Relaxed structures from a DFT study of Ti on Rh's site at the 1/2⟨110⟩ 60° dislocation in Rh (Fm-3m)

They can include metastable forms and reference structures, such as a clean host or a free molecule. Learned potentials proposed many of the starting structures, and made any amorphous part.

The defect in the dipole's cell (Rh629Ti), relaxed in PBEsol with the first 429 atoms held:
630
Lattice="40.6923 0 -0.6684 1.2043 26.2167 0.6924 0 0 8.0214" pbc="T T T"
Rh 19.523 1.009 -0.283
Rh 21.156 3.115 -0.21
Rh 19.806 7.525 -0.113
Rh 23.121 18.385 0.141
Rh 27.5 18.365 0.097
Rh 2.021 7.829 0.24
Rh 25.531 20.588 0.215
Rh 30.449 20.615 0.274
Rh 27.092 22.721 0.34
Rh 22.22 22.829 0.285
Rh 23.88 24.935 0.37
Rh 31.973 22.773 0.484
Rh 35.343 20.712 0.672
Rh 36.815 22.917 0.705
Rh 2.701 1.299 0.774
Rh 40.088 20.876 0.786
Rh 41.566 23.092 0.764
Rh 7.524 1.367 0.937
Rh 4.237 3.482 0.891
Rh 40.325 14.306 0.942
Rh 38.699 18.637 0.91
Rh 17.13 1.117 1.041
Rh 12.33 1.321 1.006
Rh 9.119 3.534 1.036
Rh 37.264 16.377 1.008
Rh 21.91 0.917 1.071
Rh 18.78 3.206 1.115
Rh 13.991 3.427 1.091
Rh 5.761 5.64 1.101
Rh 34.191 18.426 1.138
Rh 20.435 5.313 1.179
Rh 15.682 5.508 1.171
Rh 10.679 5.668 1.161
Rh 17.535 7.624 1.223
Rh 13.092 7.872 1.235
Rh 8.712 7.89 1.279
Rh 19.139 9.757 1.275
Rh 14.644 9.988 1.295
Rh 10.167 10.113 1.344
Rh 20.701 11.896 1.32
Rh 16.198 12.118 1.341
Rh 4.257 7.856 1.431
Rh 5.706 10.07 1.444
Rh 7.198 12.293 1.428
Rh 11.697 12.292 1.371
Rh 22.263 14.033 1.359
Rh 17.765 14.255 1.383
Rh 13.247 14.443 1.402
Rh 8.709 14.504 1.432
Rh 23.808 16.174 1.398
Rh 19.325 16.389 1.43
Rh 14.805 16.59 1.442
Rh 29.72 18.397 1.384
Rh 2.382 25.305 1.436
Rh 2.685 12.212 1.54
Rh 4.172 14.444 1.496
Rh 1.112 16.556 1.548
Rh 5.676 16.668 1.478
Rh 10.244 16.691 1.451
Rh 25.307 18.332 1.461
Rh 20.916 18.511 1.486
Rh 16.405 18.732 1.489
Rh 2.59 18.792 1.498
Rh 7.199 18.879 1.478
Rh 11.812 18.861 1.483
Rh 22.987 20.644 1.546
Rh 18.137 20.854 1.539
Rh 4.077 21.012 1.474
Rh 13.427 21.012 1.526
Rh 8.749 21.069 1.501
Rh 5.6 23.218 1.488
Rh 7.151 25.407 1.544
Rh 1.209 9.975 1.613
Rh 28.017 20.592 1.568
Rh 24.642 22.739 1.644
Rh 19.818 22.943 1.608
Rh 15.054 23.141 1.586
Rh 10.326 23.24 1.551
Rh 11.919 25.398 1.622
Rh 32.883 20.661 1.745
Rh 29.538 22.744 1.726
Rh 26.279 24.889 1.735
Rh 21.478 25.03 1.687
Rh 16.687 25.248 1.658
Rh 34.413 22.821 1.972
Rh 0.304 1.219 2.051
Rh 1.797 3.434 2.077
Rh 37.731 20.793 2.1
Rh 39.194 23.009 2.075
Rh 40.692 25.222 2.07
Rh 5.11 1.342 2.204
Rh 40.986 18.722 2.196
Rh 9.931 1.367 2.315
Rh 6.673 3.512 2.323
Rh 3.327 5.594 2.303
Rh 41.111 12.137 2.288
Rh 39.531 16.474 2.272
Rh 36.434 18.532 2.334
Rh 19.523 1.009 2.391
Rh 14.732 1.227 2.363
Rh 16.392 3.313 2.441
Rh 11.568 3.517 2.406
Rh 21.156 3.115 2.464
Rh 18.073 5.403 2.511
Rh 13.223 5.612 2.504
Rh 8.193 5.663 2.482
Rh 19.806 7.525 2.561
Rh 15.296 7.746 2.563
Rh 10.905 7.923 2.589
Rh 16.886 9.868 2.619
Rh 31.955 18.4 2.62
Rh 6.492 7.859 2.666
Rh 7.936 10.096 2.723
Rh 12.404 10.082 2.652
Rh 18.446 12.002 2.666
Rh 13.949 12.223 2.691
Rh 9.446 12.31 2.731
Rh 20.013 14.139 2.709
Rh 15.511 14.36 2.73
Rh 4.946 12.263 2.812
Rh 6.442 14.485 2.795
Rh 10.978 14.492 2.751
Rh 21.568 16.268 2.755
Rh 17.072 16.499 2.775
Rh 3.393 16.621 2.843
Rh 7.96 16.694 2.798
Rh 12.528 16.655 2.783
Rh 23.121 18.385 2.815
Rh 27.5 18.365 2.771
Rh 18.676 18.633 2.826
Rh 4.893 18.845 2.82
Rh 14.114 18.809 2.823
Rh 9.506 18.885 2.816
Rh 1.739 20.95 2.801
Rh 6.413 21.054 2.822
Rh 3.238 23.165 2.794
Rh 4.764 25.371 2.82
Rh 2.021 7.829 2.913
Rh 3.464 10.04 2.855
Rh 1.901 14.385 2.884
Rh 25.531 20.588 2.889
Rh 30.449 20.615 2.948
Rh 20.527 20.749 2.879
Rh 15.775 20.943 2.871
Rh 11.086 21.055 2.852
Rh 17.43 23.051 2.935
Rh 7.963 23.243 2.859
Rh 12.687 23.206 2.908
Rh 9.538 25.418 2.928
Rh 27.092 22.721 3.014
Rh 22.22 22.829 2.959
Rh 23.88 24.935 3.044
Rh 19.08 25.14 3.009
Rh 14.3 25.339 2.979
Rh 31.973 22.773 3.157
Rh 35.343 20.712 3.346
Rh 2.701 1.299 3.447
Rh 36.815 22.917 3.379
Rh 41.566 23.092 3.438
Rh 40.088 20.876 3.459
Rh 7.524 1.367 3.611
Rh 4.237 3.482 3.565
Rh 40.325 14.306 3.616
Rh 38.699 18.637 3.584
Rh 21.91 0.917 3.744
Rh 17.13 1.117 3.714
Rh 12.33 1.321 3.679
Rh 9.119 3.534 3.71
Rh 37.264 16.377 3.682
Rh 18.78 3.206 3.788
Rh 13.991 3.427 3.765
Rh 15.682 5.508 3.845
Rh 5.761 5.64 3.775
Rh 10.679 5.668 3.835
Rh 34.191 18.426 3.811
Rh 20.435 5.313 3.852
Rh 17.535 7.624 3.897
Rh 13.092 7.872 3.909
Rh 19.139 9.757 3.949
Rh 8.712 7.89 3.953
Rh 14.644 9.988 3.969
Rh 10.167 10.113 4.018
Rh 20.7 11.896 3.994
Rh 16.198 12.118 4.015
Rh 11.697 12.292 4.044
Rh 22.263 14.033 4.033
Rh 4.257 7.856 4.105
Rh 5.706 10.07 4.117
Rh 7.198 12.293 4.102
Rh 17.765 14.255 4.057
Rh 13.247 14.443 4.076
Rh 8.709 14.504 4.106
Rh 23.808 16.174 4.072
Rh 19.325 16.389 4.104
Rh 14.805 16.59 4.116
Rh 10.244 16.691 4.125
Rh 25.307 18.332 4.135
Rh 29.72 18.397 4.058
Rh 4.077 21.012 4.148
Rh 2.382 25.305 4.11
Rh 2.685 12.212 4.213
Rh 4.172 14.444 4.17
Rh 1.112 16.556 4.222
Rh 5.676 16.668 4.152
Rh 20.916 18.511 4.16
Rh 16.405 18.732 4.162
Rh 2.59 18.792 4.172
Rh 7.199 18.879 4.152
Rh 11.812 18.861 4.156
Rh 22.987 20.644 4.22
Rh 28.017 20.592 4.242
Rh 18.137 20.854 4.213
Rh 13.427 21.012 4.2
Rh 8.749 21.069 4.175
Rh 5.6 23.218 4.161
Rh 10.326 23.24 4.225
Rh 7.151 25.407 4.217
Rh 1.209 9.975 4.286
Rh 24.642 22.739 4.318
Rh 19.818 22.943 4.282
Rh 15.054 23.141 4.26
Rh 16.687 25.248 4.332
Rh 11.919 25.398 4.295
Rh 32.883 20.661 4.419
Rh 29.538 22.744 4.4
Rh 26.279 24.889 4.408
Rh 21.478 25.03 4.36
Rh 34.413 22.821 4.646
Rh 0.304 1.219 4.725
Rh 39.194 23.009 4.749
Rh 40.692 25.222 4.744
Rh 1.797 3.434 4.751
Rh 37.731 20.793 4.774
Rh 5.11 1.342 4.877
Rh 39.531 16.474 4.946
Rh 40.986 18.722 4.87
Rh 14.732 1.227 5.036
Rh 9.931 1.367 4.989
Rh 6.672 3.512 4.996
Rh 3.327 5.594 4.977
Rh 41.111 12.137 4.962
Rh 36.434 18.532 5.008
Rh 19.523 1.009 5.065
Rh 21.156 3.115 5.138
Rh 16.392 3.313 5.115
Rh 11.568 3.517 5.079
Rh 18.073 5.403 5.184
Rh 13.223 5.612 5.177
Rh 8.193 5.663 5.156
Rh 19.806 7.525 5.234
Rh 15.296 7.746 5.237
Rh 6.492 7.859 5.34
Rh 10.905 7.923 5.263
Rh 16.886 9.868 5.293
Rh 12.404 10.082 5.325
Rh 18.446 12.002 5.34
Rh 31.955 18.4 5.294
Rh 7.936 10.096 5.397
Rh 13.949 12.223 5.365
Rh 9.446 12.31 5.404
Rh 20.013 14.139 5.382
Rh 15.511 14.36 5.403
Rh 10.978 14.492 5.425
Rh 21.568 16.268 5.429
Rh 17.072 16.499 5.448
Rh 27.5 18.365 5.445
Rh 3.464 10.04 5.529
Rh 4.946 12.263 5.486
Rh 6.442 14.485 5.469
Rh 3.393 16.621 5.517
Rh 7.96 16.694 5.472
Rh 12.528 16.655 5.456
Rh 23.121 18.385 5.488
Rh 18.676 18.633 5.5
Rh 4.893 18.845 5.494
Rh 14.114 18.809 5.497
Rh 9.506 18.885 5.49
Rh 1.739 20.95 5.475
Rh 15.775 20.943 5.544
Rh 6.413 21.054 5.496
Rh 11.086 21.055 5.526
Rh 3.238 23.165 5.468
Rh 7.963 23.243 5.533
Rh 4.764 25.371 5.494
Rh 2.021 7.829 5.587
Rh 1.901 14.385 5.557
Rh 25.531 20.588 5.563
Rh 30.449 20.615 5.622
Rh 20.527 20.749 5.552
Rh 22.22 22.829 5.633
Rh 17.43 23.051 5.608
Rh 12.687 23.206 5.582
Rh 9.538 25.418 5.602
Rh 27.091 22.721 5.688
Rh 23.88 24.935 5.718
Rh 19.08 25.14 5.682
Rh 14.3 25.339 5.653
Rh 31.973 22.773 5.831
Rh 35.343 20.712 6.02
Rh 2.701 1.299 6.121
Rh 40.088 20.876 6.133
Rh 36.815 22.917 6.052
Rh 41.566 23.092 6.112
Rh 4.237 3.482 6.239
Rh 7.524 1.367 6.284
Rh 40.325 14.306 6.29
Rh 38.699 18.637 6.258
Rh 21.91 0.917 6.418
Rh 17.13 1.117 6.388
Rh 12.33 1.321 6.353
Rh 13.991 3.427 6.438
Rh 9.119 3.534 6.383
Rh 5.761 5.64 6.449
Rh 37.264 16.377 6.356
Rh 18.78 3.206 6.462
Rh 20.435 5.313 6.526
Rh 15.682 5.508 6.518
Rh 10.679 5.668 6.509
Rh 34.191 18.426 6.485
Rh 17.535 7.624 6.571
Rh 8.712 7.89 6.627
Rh 13.092 7.872 6.583
Rh 19.139 9.757 6.622
Rh 14.644 9.988 6.643
Rh 10.167 10.113 6.691
Rh 20.701 11.896 6.667
Rh 16.198 12.118 6.689
Rh 11.697 12.292 6.718
Rh 22.263 14.033 6.706
Rh 17.765 14.255 6.731
Rh 23.808 16.174 6.746
Rh 29.72 18.397 6.731
Rh 4.257 7.856 6.778
Rh 5.706 10.071 6.791
Rh 7.198 12.293 6.775
Rh 4.172 14.444 6.843
Rh 13.247 14.443 6.75
Rh 8.709 14.504 6.78
Rh 19.325 16.389 6.778
Rh 14.805 16.59 6.79
Rh 5.676 16.668 6.826
Rh 10.244 16.691 6.799
Rh 25.307 18.332 6.808
Rh 20.916 18.511 6.834
Rh 16.405 18.732 6.836
Rh 2.59 18.792 6.846
Rh 7.199 18.879 6.826
Rh 11.812 18.861 6.83
Rh 4.077 21.012 6.821
Rh 8.749 21.069 6.848
Rh 5.6 23.218 6.835
Rh 2.382 25.305 6.784
Rh 2.685 12.212 6.887
Rh 1.112 16.556 6.895
Rh 22.987 20.644 6.893
Rh 28.017 20.592 6.915
Rh 18.137 20.854 6.886
Rh 13.427 21.012 6.874
Rh 15.054 23.141 6.934
Rh 10.326 23.24 6.898
Rh 7.151 25.407 6.891
Rh 1.209 9.975 6.96
Rh 24.642 22.739 6.991
Rh 19.818 22.943 6.956
Rh 21.478 25.03 7.035
Rh 16.687 25.248 7.006
Rh 11.919 25.398 6.969
Rh 32.883 20.661 7.092
Rh 29.538 22.743 7.074
Rh 26.279 24.889 7.082
Rh 34.413 22.821 7.319
Rh 0.304 1.219 7.398
Rh 1.797 3.434 7.424
Rh 37.731 20.793 7.447
Rh 39.194 23.009 7.422
Rh 40.692 25.222 7.417
Rh 40.986 18.722 7.544
Rh 5.11 1.342 7.551
Rh 41.111 12.137 7.635
Rh 39.531 16.474 7.62
Rh 14.732 1.227 7.71
Rh 9.931 1.367 7.662
Rh 6.672 3.512 7.67
Rh 3.327 5.594 7.651
Rh 36.434 18.532 7.681
Rh 16.392 3.313 7.788
Rh 11.568 3.517 7.753
Rh 8.193 5.663 7.829
Rh 18.073 5.403 7.858
Rh 13.223 5.612 7.851
Rh 15.296 7.746 7.911
Rh 10.905 7.924 7.936
Rh 6.492 7.859 8.014
Rh 16.886 9.868 7.967
Rh 12.404 10.082 7.999
Rh 18.446 12.002 8.014
Rh 13.949 12.223 8.038
Rh 31.955 18.4 7.967
Rh 7.936 10.096 8.07
Rh 9.446 12.31 8.078
Rh 20.013 14.139 8.057
Rh 15.511 14.36 8.078
Rh 6.442 14.485 8.143
Rh 10.978 14.492 8.1
Rh 21.568 16.268 8.102
Rh 17.072 16.499 8.123
Rh 7.96 16.694 8.146
Rh 12.528 16.655 8.131
Rh 1.739 20.95 8.149
Rh 3.238 23.165 8.142
Rh 3.464 10.04 8.202
Rh 4.946 12.263 8.16
Rh 1.901 14.385 8.232
Rh 3.393 16.621 8.191
Rh 18.676 18.633 8.174
Rh 4.893 18.845 8.168
Rh 14.114 18.809 8.171
Rh 9.506 18.885 8.164
Rh 20.527 20.749 8.227
Rh 15.775 20.943 8.219
Rh 6.413 21.054 8.171
Rh 11.086 21.055 8.2
Rh 7.963 23.243 8.207
Rh 4.764 25.371 8.168
Rh 17.43 23.051 8.283
Rh 12.687 23.206 8.256
Rh 14.3 25.339 8.327
Rh 9.538 25.418 8.276
Rh 19.08 25.14 8.357
Rh 39.64 9.878 -0.3
Rh 29.059 0.846 -0.17
Rh 24.289 0.857 -0.246
Rh 25.882 3.015 -0.177
Rh 22.783 5.243 -0.15
Rh 38.208 7.617 -0.2
Rh 35.098 9.697 -0.171
Rh 36.581 11.949 -0.235
Rh 33.526 14.045 -0.164
Rh 33.83 0.946 -0.059
Rh 30.611 3.038 -0.11
Rh 35.334 3.164 -0.057
Rh 27.463 5.188 -0.124
Rh 32.132 5.247 -0.091
Rh 36.813 5.38 -0.079
Rh 24.394 7.395 -0.105
Rh 29.017 7.377 -0.094
Rh 33.617 7.462 -0.115
Rh 25.969 9.563 -0.076
Rh 30.535 9.583 -0.096
Rh 21.406 9.666 -0.066
Rh 27.504 11.749 -0.056
Rh 32.038 11.808 -0.118
Rh 38.601 1.123 0.007
Rh 40.089 3.337 0.003
Rh 22.964 11.813 -0.026
Rh 24.514 13.964 0.006
Rh 29.013 13.966 -0.049
Rh 26.045 16.142 0.033
Rh 28.685 24.888 0.438
Rh 33.508 24.954 0.602
Rh 0.867 5.543 0.702
Rh 38.302 25.131 0.701
Rh 40.471 7.723 1.049
Rh 38.846 12.044 1.031
Rh 26.672 0.838 1.121
Rh 23.522 3.05 1.141
Rh 37.372 9.78 1.109
Rh 35.792 14.117 1.095
Rh 31.446 0.886 1.229
Rh 28.231 2.995 1.188
Rh 25.127 5.202 1.197
Rh 29.802 5.206 1.228
Rh 34.466 5.308 1.248
Rh 22.096 7.447 1.226
Rh 26.704 7.37 1.234
Ti 31.316 7.406 1.231
Rh 35.918 7.534 1.185
Rh 32.814 9.628 1.207
Rh 34.32 11.888 1.164
Rh 31.267 13.988 1.238
Rh 32.747 16.215 1.196
Rh 36.212 1.033 1.311
Rh 32.971 3.089 1.256
Rh 37.708 3.246 1.306
Rh 39.173 5.462 1.281
Rh 23.683 9.601 1.267
Rh 28.255 9.558 1.251
Rh 25.234 11.763 1.298
Rh 29.769 11.77 1.255
Rh 26.765 13.945 1.32
Rh 28.275 16.161 1.327
Rh 31.099 24.912 1.845
Rh 35.906 25.034 1.999
Rh 24.289 0.857 2.428
Rh 39.64 9.878 2.373
Rh 36.582 11.948 2.441
Rh 38.059 14.212 2.351
Rh 35.003 16.28 2.438
Rh 29.06 0.846 2.506
Rh 25.881 3.015 2.499
Rh 22.783 5.243 2.523
Rh 27.463 5.188 2.548
Rh 33.615 7.463 2.543
Rh 38.208 7.618 2.47
Rh 35.098 9.698 2.5
Rh 33.526 14.045 2.512
Rh 33.829 0.946 2.612
Rh 30.611 3.037 2.561
Rh 35.334 3.164 2.616
Rh 32.132 5.246 2.569
Rh 36.813 5.38 2.594
Rh 24.395 7.395 2.565
Rh 29.016 7.377 2.565
Rh 25.969 9.563 2.598
Rh 30.536 9.58 2.563
Rh 21.406 9.666 2.607
Rh 27.504 11.749 2.617
Rh 22.964 11.813 2.647
Rh 32.038 11.808 2.554
Rh 29.013 13.965 2.621
Rh 30.507 16.185 2.606
Rh 38.601 1.123 2.68
Rh 40.089 3.337 2.676
Rh 24.514 13.965 2.68
Rh 26.045 16.142 2.706
Rh 28.685 24.888 3.112
Rh 33.508 24.954 3.275
Rh 0.867 5.543 3.376
Rh 38.302 25.131 3.374
Rh 40.469 7.723 3.724
Rh 38.846 12.044 3.705
Rh 26.673 0.838 3.795
Rh 23.521 3.049 3.815
Rh 37.375 9.783 3.782
Rh 34.309 11.867 3.838
Rh 35.793 14.117 3.769
Rh 31.444 0.882 3.902
Rh 28.249 3.015 3.862
Rh 32.981 3.074 3.938
Rh 25.122 5.199 3.87
Rh 29.803 5.209 3.898
Rh 34.467 5.307 3.924
Rh 22.098 7.447 3.902
Rh 26.686 7.371 3.916
Rh 31.318 7.41 3.872
Rh 35.935 7.532 3.866
Rh 23.682 9.602 3.94
Rh 28.254 9.559 3.928
Rh 32.813 9.626 3.877
Rh 29.763 11.788 3.938
Rh 31.268 13.994 3.911
Rh 32.747 16.216 3.869
Rh 36.213 1.032 3.984
Rh 37.71 3.246 3.978
Rh 39.174 5.461 3.954
Rh 25.233 11.764 3.971
Rh 26.764 13.946 3.993
Rh 28.276 16.158 4.002
Rh 31.099 24.912 4.519
Rh 35.905 25.036 4.674
Rh 39.641 9.879 5.047
Rh 38.059 14.212 5.025
Rh 24.29 0.858 5.101
Rh 38.204 7.617 5.146
Rh 36.579 11.948 5.114
Rh 35.003 16.279 5.112
Rh 29.059 0.849 5.179
Rh 25.885 3.016 5.172
Rh 30.614 3.041 5.236
Rh 22.781 5.243 5.197
Rh 27.464 5.191 5.222
Rh 32.135 5.246 5.249
Rh 24.399 7.395 5.241
Rh 29.014 7.379 5.246
Rh 33.617 7.461 5.226
Rh 30.533 9.584 5.245
Rh 35.096 9.694 5.175
Rh 32.037 11.806 5.228
Rh 33.527 14.042 5.184
Rh 33.828 0.95 5.287
Rh 35.342 3.162 5.291
Rh 36.818 5.375 5.269
Rh 25.965 9.568 5.272
Rh 21.406 9.667 5.281
Rh 22.964 11.813 5.321
Rh 27.498 11.751 5.292
Rh 29.014 13.962 5.296
Rh 30.507 16.187 5.281
Rh 38.601 1.124 5.354
Rh 40.089 3.337 5.35
Rh 24.514 13.964 5.353
Rh 26.044 16.142 5.38
Rh 28.685 24.888 5.786
Rh 33.509 24.954 5.949
Rh 0.868 5.543 6.05
Rh 38.303 25.131 6.048
Rh 40.469 7.723 6.395
Rh 38.846 12.044 6.378
Rh 35.793 14.117 6.442
Rh 26.672 0.838 6.468
Rh 23.522 3.049 6.489
Rh 28.249 3.015 6.539
Rh 25.122 5.199 6.545
Rh 35.935 7.533 6.523
Rh 37.375 9.783 6.457
Rh 34.309 11.868 6.516
Rh 32.748 16.216 6.543
Rh 31.444 0.882 6.577
Rh 32.98 3.074 6.595
Rh 29.804 5.209 6.579
Rh 34.468 5.307 6.592
Rh 39.175 5.461 6.63
Rh 22.098 7.447 6.572
Rh 26.687 7.371 6.574
Rh 31.317 7.41 6.61
Rh 23.682 9.602 6.615
Rh 28.254 9.559 6.596
Rh 32.812 9.626 6.558
Rh 25.233 11.764 6.647
Rh 29.765 11.789 6.596
Rh 31.267 13.995 6.586
Rh 36.213 1.032 6.659
Rh 37.71 3.246 6.654
Rh 26.764 13.946 6.668
Rh 28.276 16.158 6.673
Rh 31.099 24.911 7.193
Rh 35.905 25.036 7.344
Rh 38.059 14.212 7.699
Rh 35.003 16.28 7.785
Rh 30.507 16.185 7.955

The defect in the perfect supercell (Rh242Ti), relaxed in PBEsol with the first 39 atoms held:
243
Lattice="20.8401 0 1.3369 11.5778 19.6482 1.3369 0 0 8.0214" pbc="T T T"
Rh 6.947 6.549 1.337
Rh 8.49 8.733 1.337
Rh 7.719 4.366 2.674
Rh 9.262 6.549 2.674
Rh 6.175 8.733 2.674
Rh 10.806 8.733 2.674
Rh 24.699 8.733 2.674
Rh 16.981 10.916 2.674
Rh 21.612 10.916 2.674
Rh 18.525 13.099 2.674
Rh 20.068 15.282 2.674
Rh 6.947 6.549 4.011
Rh 8.49 8.733 4.011
Rh 19.296 10.916 4.011
Rh 20.84 13.099 4.011
Rh 7.719 4.366 5.348
Rh 9.262 6.549 5.348
Rh 6.175 8.733 5.348
Rh 10.806 8.733 5.348
Rh 24.699 8.733 5.348
Rh 16.981 10.916 5.348
Rh 21.612 10.916 5.348
Rh 18.525 13.099 5.348
Rh 20.068 15.282 5.348
Rh 6.947 6.549 6.685
Rh 8.49 8.733 6.685
Rh 19.296 10.916 6.685
Rh 20.84 13.099 6.685
Rh 7.719 4.366 8.021
Rh 9.262 6.549 8.021
Rh 6.175 8.733 8.021
Rh 10.806 8.733 8.021
Rh 24.699 8.733 8.021
Rh 16.981 10.916 8.021
Rh 21.612 10.916 8.021
Rh 18.525 13.099 8.021
Rh 20.068 15.282 8.021
Rh 19.296 10.916 9.358
Rh 20.84 13.099 9.358
Rh 2.334 0 1.345
Rh 6.945 0 1.338
Rh 11.574 -0.001 1.336
Rh 16.211 0.001 1.33
Rh 3.862 2.186 1.336
Rh 8.491 2.182 1.337
Rh 13.124 2.182 1.337
Rh 17.753 2.18 1.331
Rh 5.404 4.368 1.337
Rh 10.034 4.366 1.337
Rh 14.668 4.365 1.337
Rh 11.577 6.55 1.337
Rh 16.208 6.553 1.335
Rh 13.122 8.732 1.336
Rh 10.034 10.915 1.337
Rh 14.665 10.917 1.336
Rh 11.579 13.095 1.335
Rh 13.119 15.284 1.337
Rh 18.526 0.001 2.641
Rh -0.002 -0.002 2.674
Rh 4.631 0 2.675
Rh 9.262 -0.001 2.675
Rh 13.874 0.001 2.682
Rh 1.541 2.179 2.673
Rh 6.178 2.185 2.673
Rh 10.804 2.184 2.673
Rh 15.44 2.18 2.677
Rh 20.063 2.176 2.67
Rh 3.087 4.366 2.674
Rh 12.349 4.367 2.673
Rh 16.974 4.384 2.682
Rh 21.61 4.364 2.672
Rh 23.156 6.55 2.674
Rh 4.631 6.55 2.674
Rh 13.892 6.551 2.673
Rh 18.526 6.552 2.673
Rh 15.438 8.732 2.675
Rh 20.069 8.734 2.674
Rh 7.718 10.915 2.674
Rh 12.349 10.917 2.675
Rh 26.242 10.915 2.674
Rh 9.26 13.096 2.673
Rh 13.895 13.098 2.673
Rh 23.155 13.098 2.674
Rh 27.788 13.097 2.675
Rh 10.812 15.265 2.682
Rh 15.438 15.282 2.673
Rh 24.697 15.282 2.675
Rh 29.331 15.284 2.673
Rh 12.346 17.467 2.677
Rh 16.982 17.464 2.673
Rh 21.611 17.464 2.674
Rh 26.244 17.467 2.673
Rh 30.872 17.469 2.668
Rh 2.335 0 4.002
Rh 6.947 0.001 4.01
Rh 11.578 0 4.01
Rh 16.212 0.002 4.01
Rh 3.862 2.186 4.011
Rh 8.491 2.184 4.011
Rh 13.12 2.188 4.011
Rh 17.751 2.18 4.011
Rh 5.404 4.367 4.011
Rh 10.034 4.367 4.011
Rh 14.661 4.367 4.011
Rh 19.294 4.363 4.01
Rh 16.209 6.549 4.011
Rh 20.84 6.549 4.01
Rh 11.577 6.551 4.011
Rh 13.121 8.734 4.011
Rh 17.753 8.735 4.011
Rh 22.384 8.733 4.011
Rh 10.034 10.914 4.011
Rh 14.666 10.915 4.011
Rh 23.928 10.916 4.011
Rh 11.578 13.1 4.011
Rh 16.21 13.098 4.011
Rh 25.471 13.099 4.012
Rh 13.127 15.282 4.011
Rh 17.753 15.281 4.011
Rh 22.382 15.281 4.011
Rh 27.017 15.285 4.009
Rh 14.667 17.461 4.011
Rh 19.296 17.465 4.011
Rh 23.925 17.462 4.011
Rh 28.564 17.474 4.009
Rh 4.635 0.001 5.349
Rh 9.264 0 5.347
Rh 13.876 0 5.34
Rh 1.543 2.182 5.348
Rh 6.176 2.184 5.348
Rh 10.805 2.184 5.348
Rh 15.441 2.182 5.345
Rh 20.063 2.175 5.35
Rh 3.09 4.367 5.346
Rh 12.349 4.367 5.349
Rh 16.974 4.384 5.339
Rh 21.61 4.364 5.349
Rh 4.632 6.551 5.347
Rh 13.892 6.551 5.348
Rh 18.527 6.553 5.348
Rh 23.156 6.55 5.347
Rh 15.437 8.732 5.346
Rh 20.069 8.734 5.347
Rh 7.718 10.915 5.348
Rh 12.349 10.917 5.347
Rh 26.243 10.916 5.348
Rh 9.261 13.097 5.349
Rh 13.895 13.098 5.348
Rh 23.156 13.099 5.348
Rh 27.787 13.1 5.348
Rh 10.813 15.265 5.34
Rh 15.438 15.282 5.349
Rh 24.7 15.283 5.348
Rh 29.333 15.286 5.348
Rh 12.347 17.469 5.345
Rh 16.983 17.464 5.348
Rh 21.609 17.464 5.348
Rh 26.246 17.47 5.348
Rh 30.876 17.469 5.347
Rh -0.002 0 5.354
Rh 18.524 0 5.381
Rh 2.317 0.001 6.684
Rh 6.946 0 6.685
Rh 11.575 0 6.686
Rh 16.212 0.001 6.691
Rh 3.857 2.183 6.684
Rh 8.491 2.182 6.684
Rh 13.124 2.182 6.684
Rh 17.755 2.18 6.69
Rh 5.404 4.367 6.684
Rh 10.033 4.366 6.685
Rh 14.668 4.365 6.684
Rh 19.296 4.365 6.685
Rh 11.577 6.549 6.685
Rh 16.208 6.553 6.686
Rh 20.84 6.552 6.683
Rh 13.122 8.731 6.685
Rh 17.753 8.734 6.685
Rh 22.384 8.734 6.685
Rh 10.034 10.915 6.685
Rh 14.665 10.917 6.685
Rh 23.928 10.916 6.685
Rh 11.579 13.096 6.687
Rh 16.209 13.099 6.685
Rh 25.471 13.099 6.684
Rh 13.119 15.284 6.684
Rh 17.753 15.282 6.685
Rh 22.383 15.281 6.684
Rh 27.017 15.285 6.686
Rh 14.663 17.467 6.685
Rh 19.296 17.466 6.685
Rh 23.925 17.463 6.686
Rh 28.564 17.474 6.689
Rh 4.634 0 8.02
Rh 9.263 0 8.021
Rh 13.892 -0.001 8.022
Ti 18.525 0 8.021
Rh 1.543 2.183 8.02
Rh 6.176 2.184 8.021
Rh 10.807 2.184 8.021
Rh 15.442 2.18 8.021
Rh 20.064 2.177 8.02
Rh 3.09 4.367 8.023
Rh 12.35 4.366 8.021
Rh 16.982 4.367 8.021
Rh 21.624 4.384 8.021
Rh 13.893 6.548 8.021
Rh 18.525 6.547 8.021
Rh 23.156 6.549 8.021
Rh 4.632 6.551 8.021
Rh 15.437 8.734 8.021
Rh 20.069 8.733 8.021
Rh 7.719 10.916 8.022
Rh 12.35 10.915 8.021
Rh 26.244 10.916 8.021
Rh 9.262 13.102 8.022
Rh 13.894 13.1 8.022
Rh 23.155 13.098 8.021
Rh 27.788 13.097 8.021
Rh 10.805 15.281 8.022
Rh 15.437 15.283 8.022
Rh 24.697 15.282 8.02
Rh 29.332 15.284 8.023
Rh 12.345 17.469 8.022
Rh 16.98 17.465 8.022
Rh 21.611 17.464 8.022
Rh 26.244 17.466 8.023
Rh 30.874 17.469 8.027
Rh 20.837 0 9.352
Rh 19.296 4.365 9.357
Rh 20.839 6.552 9.359
Rh 17.753 8.734 9.358
Rh 22.383 8.733 9.358
Rh 23.929 10.918 9.358
Rh 16.21 13.099 9.358
Rh 25.472 13.1 9.359
Rh 17.754 15.282 9.358
Rh 22.383 15.282 9.358
Rh 27.003 15.266 9.359
Rh 14.662 17.467 9.359
Rh 19.296 17.466 9.359
Rh 23.93 17.465 9.359
Rh 28.563 17.472 9.36
